Relaxed structures: amorphous Al40Si40Ba20 oxide

A learned potential made each cell by melting and quenching, and DFT then relaxed it at 0 K.

A cell of the glass, with its volume free (Al16Ba8O64Si16), relaxed in r2SCAN+rVV10:
104
Lattice="11.6051 0 0 0 11.6051 0 0 0 11.6051" pbc="T T T"
Al 4.474 0.567 0.145
O 4.926 10.365 0.061
O 9.83 3.313 0.192
O 0.667 4.376 0.165
Si 11.464 2.962 0.251
Si 8.902 4.6 0.449
Si 4.275 8.904 0.473
Al 6.692 10.901 0.521
O 2.657 8.877 0.57
O 6.047 0.883 0.869
O 3.002 0.552 0.961
O 7.467 4.31 0.994
O 9.765 5.891 1.112
O 0.332 7.964 1.173
O 9.591 0.761 1.738
O 0.06 2.479 1.823
O 5.148 8.486 1.796
O 7.172 10.158 2.009
O 0.422 11.445 1.994
Al 1.761 8.398 2.08
Al 2.163 11.565 2.322
Si 11.017 1.052 2.377
Ba 7.526 2.156 2.545
O 2.789 6.976 2.48
Si 6.278 9.116 2.842
Ba 0.463 5.506 2.905
O 2.455 9.894 2.974
O 7.296 8.004 3.456
O 2.435 0.975 3.688
O 0.822 8.239 3.738
O 7.826 5.08 3.936
O 5.117 6.447 3.874
Si 3.556 6.806 3.898
O 11.012 1.25 4.013
Ba 9.885 8.878 4.145
O 5.5 9.865 4.079
Al 6.805 6.5 4.22
O 10.201 3.747 4.263
Si 1.995 9.142 4.415
O 2.835 5.534 4.627
O 10.097 6.315 4.585
O 8.652 0.209 4.796
O 1.148 3.093 4.759
Si 9.216 5.006 4.816
O 3.25 8.164 4.801
Si 2.358 1.957 4.906
Si 11.192 2.617 4.894
O 3.771 2.789 5.041
O 6.474 1.716 5.084
O 1.441 10.137 5.496
Al 3.78 4.52 5.627
Si 5.377 9.998 5.691
Si 7.444 0.637 5.811
O 5.598 4.262 5.781
Al 5.271 2.498 6.049
O 7.139 6.631 6.001
Al 9.828 0.625 6.124
O 2.155 1.223 6.327
O 8.701 4.476 6.297
O 4.02 10.648 6.271
O 6.534 11.009 6.284
O 10.79 2.096 6.36
Al 7.031 4.976 6.591
O 5.803 8.718 6.56
Al 2.358 11.117 6.565
O 9.044 8.589 6.746
O 10.496 10.76 6.662
O 8.366 1.159 7.046
Al 7.354 8.035 7.078
O 3.41 4.239 7.272
Si 10.188 9.456 7.56
O 5.225 1.924 7.677
O 0.075 8.773 7.764
O 6.52 4.768 8.21
O 1.78 10.884 8.206
Al 4.717 4.636 8.347
O 2.707 8.534 8.626
Ba 9.203 3.188 8.674
Si 1.32 9.386 8.659
Ba 1.966 2.404 8.8
O 7.225 8.187 8.829
Ba 5.161 10.169 8.848
O 4.417 6.208 8.913
O 0.343 4.285 9.01
O 9.605 9.802 9.032
Si 5.521 2.155 9.317
Al 3.361 7.278 9.635
O 7.05 2.214 9.698
O 4.629 3.505 9.699
Al 8.265 9.077 9.905
O 4.599 0.95 10.03
O 0.772 9.378 10.197
Al 0.697 5.345 10.271
O 1.99 6.606 10.509
O 11.181 6.778 10.535
O 8.874 5.444 10.566
Ba 6.234 5.841 10.712
O 7.533 10.421 10.713
O 0.1 1.808 10.779
O 4.576 7.975 10.783
Al 0.957 7.94 11.172
O 8.923 8.067 11.198
Ba 10.594 11.115 11.195
Si 9.744 6.714 11.26

A cell of the glass, with its volume free (Al16Ba8O64Si16), relaxed in r2SCAN+rVV10:
104
Lattice="11.548 0 0 0 11.548 0 0 0 11.548" pbc="T T T"
O 4.126 11.316 0.032
Ba 8.427 8.381 0.062
Al 8.538 3.39 0.279
O 0.046 3.023 0.393
O 4.135 8.478 0.368
Si 5.611 0.259 0.468
Ba 1.632 0.733 0.549
O 7.16 4.35 0.611
O 6.038 6.671 0.73
O 5.45 1.698 1.244
Si 4.85 7.583 1.473
Al 0.003 8.92 1.53
O 6.35 10.847 1.54
O 1.417 5.324 1.594
O 9.115 3.099 1.879
Al 0.731 3.786 1.923
O 1.3 7.908 2.073
O 9.94 8.513 2.132
O 0.236 10.615 2.061
Ba 9.041 0.31 2.222
O 3.823 6.648 2.3
O 1.918 2.602 2.42
O 5.868 8.306 2.503
O 9.113 5.747 2.589
Si 5.373 2.16 2.797
Al 2.074 6.452 2.823
O 4.732 3.647 2.953
Si 9.531 4.201 2.954
Al 6.048 9.947 3.027
O 11.093 4.006 3.244
Al 9.785 7.238 3.255
Ba 6.359 5.663 3.445
O 4.115 1.401 3.587
O 6.766 1.947 3.576
Al 3.088 3.169 3.581
O 7.591 10.113 3.844
Al 0.574 10.799 3.773
O 4.675 10.447 3.912
O 2.288 4.895 4.037
O 11.268 6.783 4.075
O 2.154 11.339 4.167
O 8.66 3.915 4.317
O 10.877 0.322 4.391
Si 3.714 0.031 4.497
O 8.785 7.82 4.545
O 2.132 7.418 4.658
O 0.404 9.391 4.828
Al 7.736 2.536 4.91
Si 0.561 7.815 4.991
Si 8.282 9.277 5.051
O 5.189 7.453 5.223
O 3.163 3.094 5.408
O 8.744 1.3 5.512
Si 9.936 0.23 5.721
Si 2.494 4.557 5.655
Al 3.521 7.299 5.744
O 9.357 10.246 5.768
Ba 10.344 4.996 6.013
O 3.83 0.256 6.086
O 6.799 3.407 6.117
O 7.225 8.864 6.21
O 3.473 5.652 6.306
O 7.136 6.098 6.255
Si 6.327 7.551 6.377
O -0.001 7.402 6.482
O 1.199 4.412 6.668
O 10.801 0.489 7.073
Si 7.007 4.686 7.118
O 3.285 8.402 7.091
Ba 1.672 10.613 7.092
Ba 4.658 2.203 7.407
O 8.41 4.554 7.934
O 5.721 7.694 7.857
O 5.708 4.681 8.019
Si 11.511 7.357 8.133
Al 1.592 4.795 8.391
Si 4.246 8.148 8.404
O 1.27 6.517 8.509
O 10.152 6.555 8.626
O 0.108 8.871 8.629
O 3.139 4.085 8.695
Al 10.419 0.748 8.796
O 8.708 0.43 9.031
Al 4.425 5.197 9.074
O 10.84 2.353 9.333
Al 8.974 5.438 9.35
O 3.825 6.842 9.261
O 4.298 9.502 9.258
O 0.016 11.369 9.733
O 0.623 4.489 9.816
O 7.594 6.085 10.234
Al 0.318 9.726 10.155
Si 11.123 3.461 10.439
Si 8.136 0.407 10.53
O 6.472 0.354 10.631
O 9.638 4.301 10.639
O 5.105 4.869 10.62
O 1.966 9.814 10.727
Al 3.676 9.772 10.858
Ba 1.85 6.818 11.187
O 8.493 1.784 11.3
Si 6.435 5.456 11.251
O 11.166 8.693 11.363
O 8.759 10.773 11.425

A cell of the glass, with its volume free (Al16Ba8O64Si16), relaxed in r2SCAN+rVV10:
104
Lattice="11.4549 0 0 0 11.4549 0 0 0 11.4549" pbc="T T T"
Si 3.965 0.988 0.287
Ba 6.953 3.681 0.512
Al 2.141 4.853 0.477
O 9.384 9.57 0.454
Si 8.102 10.52 0.802
O 4.914 2.016 1.015
Ba 11.195 2.125 1.003
O 2.571 0.769 1.104
O 8.623 0.534 1.214
Al 1.591 10.728 1.23
O 3.525 4.952 1.531
O 0.805 4.654 1.602
O 2.517 9.401 1.796
O 7.218 9.857 2.015
O 4.457 7.692 2.071
O 6.416 5.462 2.182
O 0.234 11.193 2.218
Al 4.781 5.95 2.258
O 8.575 2.798 2.674
Al 8.297 1.092 2.822
Si 3.652 8.879 2.816
Ba 8.324 7.125 2.866
Ba 3.573 2.852 3.047
Si 0.453 4.66 3.158
O 10.327 4.91 3.308
O 4.525 10.159 3.316
Al 6.269 10.458 3.392
O 6.792 0.669 3.611
O 0.831 3.092 3.616
Si 11.021 11.047 3.696
O 9.548 0.258 3.777
Al 9.149 3.795 3.972
O 4.121 5.588 3.968
O 1.261 5.679 4.124
O 2.869 8.261 4.123
O 11.008 9.492 4.157
Al 2.682 6.578 4.486
O 8.012 4.961 4.588
O 0.517 0.449 4.731
O 6.711 9.673 4.888
Al 0.175 2.168 5.001
O 10.013 2.819 5.169
O 9.986 7.237 5.175
Si 10.593 8.651 5.522
O 7.185 7.271 5.648
Al 4.351 5.031 5.651
O 3.599 3.478 5.819
Ba 2.671 10.299 5.846
Si 7.382 5.661 5.889
Ba 8.018 0.546 6.087
O 5.924 5.069 6.243
O 3.182 6.287 6.176
Si 6.553 8.701 6.195
O 1.223 2.518 6.344
O 0.623 8.422 6.293
O 9.791 9.653 6.501
Ba 10.909 5.177 6.621
O 4.975 8.469 6.587
Si 2.723 2.627 6.884
O 3.555 1.23 7.108
O 8.333 5.235 7.136
Al 3.868 7.384 7.395
O 7.31 9.511 7.365
Si 0.941 8.311 7.899
O 2.56 8.428 7.923
Al 8.92 9.743 8.052
O 9.911 2.815 8.163
O 9.055 0.021 8.392
O 2.571 3.278 8.382
O 0.359 6.957 8.518
Al 7.424 5.255 8.633
Al 3.857 0.543 8.698
O 4.073 6.34 8.728
O 0.345 9.622 8.65
O 6.911 6.87 8.79
O 2.49 10.984 8.866
O 5.431 11.335 8.924
Al 10.018 1.257 9.087
O 5.968 4.338 9.067
O 9.191 8.714 9.384
O 0.15 0.69 9.549
Si 9.777 3.686 9.554
Si 1.03 10.803 9.551
O 11.044 4.66 9.71
Si 4.893 5.365 9.694
O 8.468 4.57 9.847
Si 2.865 3.147 9.954
O 3.62 1.653 10.151
Al 0.133 6.265 10.154
O 5.574 8.917 10.174
Al 6.571 7.477 10.345
Si 5.774 10.502 10.272
O 3.835 4.334 10.412
O 9.644 2.351 10.527
O 1.692 6.171 10.911
Ba 3.176 8.194 10.912
Si 9.313 8.247 10.905
O 7.219 10.799 10.902
O 5.416 6.254 10.962
O 1.765 3.251 11.102
O 10.554 7.257 11.134
O 1.234 10.255 11.057
O 4.576 10.992 11.333
O 7.928 7.541 11.433

A cell of the glass, with its volume free (Al16Ba8O64Si16), relaxed in r2SCAN+rVV10:
104
Lattice="11.4354 0 0 0 11.4354 0 0 0 11.4354" pbc="T T T"
Ba 5.404 1.803 0.035
O 5.03 10.04 0.181
Ba 7.721 9.979 0.246
O 4.296 7.323 0.299
Al 10.758 8.302 0.411
Al 5.936 6.668 0.733
Al 10.368 2.058 0.804
O 0.627 1.394 0.888
O 5.645 5.008 1.265
Al 4.674 8.79 1.347
O 7.251 0.667 1.502
O 9.378 8.635 1.513
O 9.855 3.564 1.561
O 9.885 0.701 1.794
O 0.208 7.564 1.796
O 6.151 8.013 1.886
Ba 2.476 6.426 2.28
O 3.343 9.083 2.35
O 9.627 5.961 2.503
Al 0.284 0.376 2.56
Si 8.427 0.644 2.565
O 5.65 2.666 2.652
Si 5.998 4.291 2.709
O 7.591 4.447 2.813
Si 9.213 4.41 2.812
Si 9.778 9.47 2.845
O 11.181 10.166 2.804
O 4.677 0.172 2.858
O 1.916 0.216 3.021
Si 10.819 6.91 3.048
O 8.511 10.478 3.195
Al 3.224 10.61 3.257
O 8.398 1.829 3.614
Si 5.23 1.425 3.681
O 5.104 4.951 3.862
O 9.98 8.179 3.931
O 11.057 1.364 3.988
O 0.423 6.192 3.992
O 9.721 4.002 4.292
O 6.343 0.749 4.712
O 4.209 2.148 4.68
O 3.32 6.903 4.669
Al 9.566 2.312 4.809
Ba 6.387 9.361 4.808
O 3.6 9.973 4.886
Al 4.018 5.379 5.15
Si 0.306 1.346 5.477
O 1.866 1.615 5.5
O 2.759 4.155 5.491
Al 3.198 8.405 5.53
Al 9.506 8.234 5.716
Si 3.144 2.589 5.792
O 8.086 7.235 5.759
O 8.658 1.077 6.077
O 10.845 2.536 6.121
O 9.019 9.816 6.114
Si 6.999 1.057 6.182
Ba 0.149 4.996 6.205
O 11.397 11.429 6.27
O 1.796 8.596 6.512
O 6.475 2.478 6.719
O 4.671 5.595 6.747
O 10.809 7.595 6.653
O 4.531 8.291 6.741
Al 9.734 11.204 6.837
O 6.53 11.228 7.1
Al 7.807 6.384 7.207
O 3.494 2.242 7.3
O 7.702 4.713 7.335
Ba 2.559 11.118 7.399
Si 0.577 8.284 7.506
Si 4.747 6.948 7.599
Si 7.025 3.384 7.988
O 6.316 6.996 8.085
O 0.251 9.648 8.272
O 8.371 2.659 8.534
O 9.748 0.023 8.624
O 1.059 7.148 8.566
O 8.602 7.085 8.673
Al 6.293 10.846 8.795
Ba 3.334 4.062 8.996
O 3.928 6.772 8.955
O 5.964 3.591 9.18
O 0.152 4.839 9.313
Si 7.23 7.656 9.323
O 6.885 9.225 9.258
O 4.586 11.064 9.295
Al 8.751 1.262 9.45
Al 11.139 10.691 9.554
O 0.947 0.496 9.81
O 7.225 0.46 9.838
Si 0.562 6.278 9.878
O 2.916 9.167 10.142
Ba 9.18 4.684 10.251
Al 3.185 7.462 10.345
Si 3.818 10.418 10.599
O 9.638 2.009 10.718
O 10.772 6.949 10.716
O 2.6 2.508 10.809
O 1.913 6.355 10.825
O 6.982 6.978 10.772
O 10.694 9.789 10.952
Si 1.746 1.186 11.068
O 2.934 0.07 11.422

A cell of the glass, with its volume free (Al16Ba8O64Si16), relaxed in r2SCAN+rVV10:
104
Lattice="11.5838 0 0 0 11.5838 0 0 0 11.5838" pbc="T T T"
Si 1.595 4.581 0.055
O 9.077 8.44 0.087
Al 2.11 11.149 0.218
O 3.223 4.866 0.343
O 7.364 5.212 0.445
O 8.439 1.417 0.65
O 2.318 7.151 0.917
Si 10.489 8.353 0.88
O 2.576 9.615 0.936
Ba 11.169 2.37 1.078
O 6.605 11.035 1.059
O 4.969 6.719 1.179
Si 3.473 6.149 1.323
O 0.884 0.106 1.389
O 0.701 4.915 1.379
Si 7.238 0.8 1.596
O 10.575 9.806 1.644
O 6.125 1.992 1.695
O 10.489 7.165 1.962
Si 0.003 10.761 2.45
Al 0.039 6.028 2.639
Ba 5.979 9.008 2.631
O 3.383 2.521 2.672
Al 2.642 9.613 2.722
O 3.306 5.578 2.86
O 7.977 0.489 3.026
Al 5.139 2.432 3.045
Ba 8.017 5.219 2.959
O 3.827 10.839 3.13
O 9.654 2.558 3.348
O 10.624 0.147 3.351
O 3.492 8.28 3.378
O 1.037 9.926 3.368
O 10.585 5.031 3.61
Si 9.311 1.025 3.747
O 5.594 3.984 3.733
O 0.835 2.764 3.776
O 1.031 6.791 3.922
O 7.409 7.487 3.893
Si 2.402 2.469 3.998
Al 2.73 6.893 3.968
Al 4.127 4.721 4.229
O 5.233 1.181 4.254
Al 10.897 3.493 4.26
Si 4.006 0.126 4.459
O 2.64 1.012 4.733
O 3.074 3.568 5.013
O 3.86 6.174 5.195
O 9.019 1.057 5.348
Al 7.231 7.539 5.592
O 4.389 10.984 5.848
O 10.313 3.375 5.923
O 5.61 8.434 5.864
Ba 0.041 8.093 5.993
O 7.416 5.862 6.145
Si 9.105 2.369 6.309
O 7.658 3.164 6.311
Al 4.284 7.355 6.393
O 8.434 8.476 6.512
O 2.82 8.288 6.588
Ba 4.863 2.162 6.709
Al 5.085 9.846 6.94
Si 7.214 4.59 7.106
O 5.616 4.483 7.472
O 9.165 10.745 7.649
Si 8.119 9.496 7.708
O 6.636 10.161 7.678
O 9.53 1.805 7.773
O 0.828 6.422 7.935
O 4.891 7.182 7.991
O 0.944 9.706 7.988
Al 2.537 8.903 8.195
O 3.915 10.05 8.441
O 8.064 4.511 8.461
Si 9.526 0.408 8.602
O 1.911 0.512 8.586
Al 4.843 5.604 8.633
Ba 10.687 4.483 8.719
O 4.857 1.12 8.906
O 3.148 5.269 8.862
Si 0.833 10.971 9.009
Si 1.874 6.232 9.133
Al 3.493 0.138 9.199
O 10.976 0.093 9.226
O 8.315 8.839 9.191
O 2.354 7.798 9.659
O 8.427 0.662 9.783
O 8.694 6.278 10.047
O 5.784 5.367 10.087
Al 7.582 4.745 10.233
Ba 6.15 10.475 10.294
O 7.124 2.962 10.44
O 1.081 5.551 10.402
Si 8.27 7.768 10.446
O 1.349 10.318 10.43
O 9.732 2.963 10.556
Si 8.42 2.062 10.717
O 3.481 0.235 10.987
O 6.711 7.882 10.984
Ba 4.506 2.689 11.093
O 1.521 3.056 11.199
O 0.072 8.204 11.395
Al 1.77 8.404 11.367
Al 6.126 6.327 11.548

A cell of the glass, with its volume free (Al16Ba8O64Si16), relaxed in r2SCAN+rVV10:
104
Lattice="11.3959 0 0 0 11.3959 0 0 0 11.3959" pbc="T T T"
Al 6.987 3.757 0.008
O 5.894 5.156 0.063
Si 4.644 6.131 0.067
O 6.72 9.263 0.435
O 4.676 0.34 0.508
Si 8.994 5.881 0.52
Si 1.11 11.091 0.832
O 8.327 4.471 0.915
Si 0.478 4.783 1.137
O 10.535 5.732 1.109
O 11.079 0.239 1.272
O 6.697 2.548 1.253
O 9.252 9.401 1.317
O 8.178 7.059 1.359
Si 7.786 8.688 1.446
O 4.165 6.566 1.599
O 0.225 8.149 1.568
O 0.258 3.319 1.743
Ba 4.599 9.385 1.701
O 7.918 0.239 1.827
O 1.663 5.563 1.97
O 2.057 10.677 2.106
O 3.897 4.062 2.247
Al 9.606 11.288 2.172
Al 7.786 1.852 2.507
Si 3.207 5.471 2.473
Al 10.286 8.585 2.532
Ba 4.411 1.762 2.641
O 9.553 1.751 2.902
Ba 6.513 5.071 3.023
O 7.243 8.845 3.002
Al 10.909 2.768 3.203
O 10.115 10.1 3.454
O 9.609 7.405 3.702
Al 1.965 10.308 3.805
O 7.002 2.442 3.953
O 3.524 5.978 3.985
O 10.964 4.382 4.118
O 1.864 8.597 4.104
Al 8.044 8.09 4.422
O 3.58 10.812 4.386
Al 10.329 6.039 4.611
O 0.524 2.284 4.68
O 6.858 6.906 4.797
O 0.753 11.001 4.776
O 0.546 6.479 5.038
Ba 4.528 8.156 5.017
O 5.282 4.077 5.2
Al 10.429 10.259 5.166
Si 0.674 3.84 5.31
O 4.992 1.339 5.42
O 2.255 4.032 5.418
Al 3.765 4.887 5.373
Si 1.074 7.946 5.384
Al 6.19 2.608 5.516
O 8.697 9.24 5.698
Si 3.885 0.26 5.802
O 10.109 0.467 5.845
Al 0.683 0.927 5.907
O 9.28 5.632 5.897
O 11.282 8.901 5.932
O 2.502 0.905 6.334
O 2.145 7.884 6.593
O 4.058 5.921 6.745
O 0.018 3.912 6.769
O 4.56 10.545 6.816
O 6.934 2.813 7.096
Ba 6.845 5.879 7.149
O 5.788 8.257 7.078
Al 10.141 5.029 7.326
Si 8.543 9.411 7.36
O 7.226 10.407 7.544
Al 9.966 0.613 7.588
Si 5.743 9.737 7.619
O 0.313 0.943 7.708
Al 2.896 6.758 7.696
O 9.772 10.289 7.97
O 8.892 4.157 8.179
O 10.73 6.349 8.246
O 8.472 8.038 8.194
Si 7.948 2.874 8.38
Ba 0.993 9.66 8.391
O 8.809 1.497 8.511
Ba 2.081 2.657 8.591
O 1.99 5.621 8.669
O 3.349 8.071 8.773
O 5.444 9.716 9.224
Al 9.66 7.218 9.251
O 3.749 0.906 9.367
O 7.143 3.023 9.815
Si 4.278 8.771 9.848
Si 1.896 5.809 10.26
O 10.601 8.28 10.279
O 8.821 6.188 10.368
Ba 7.087 0.228 10.69
O 3.406 5.409 10.741
O 3.437 9.885 10.697
Si 3.543 0.199 10.76
O 1.536 7.288 10.828
O 4.879 7.616 10.82
O 0.952 4.668 10.948
O 0.913 9.853 11.171
O 2.058 0.705 11.345
Si 0.373 8.321 11.377
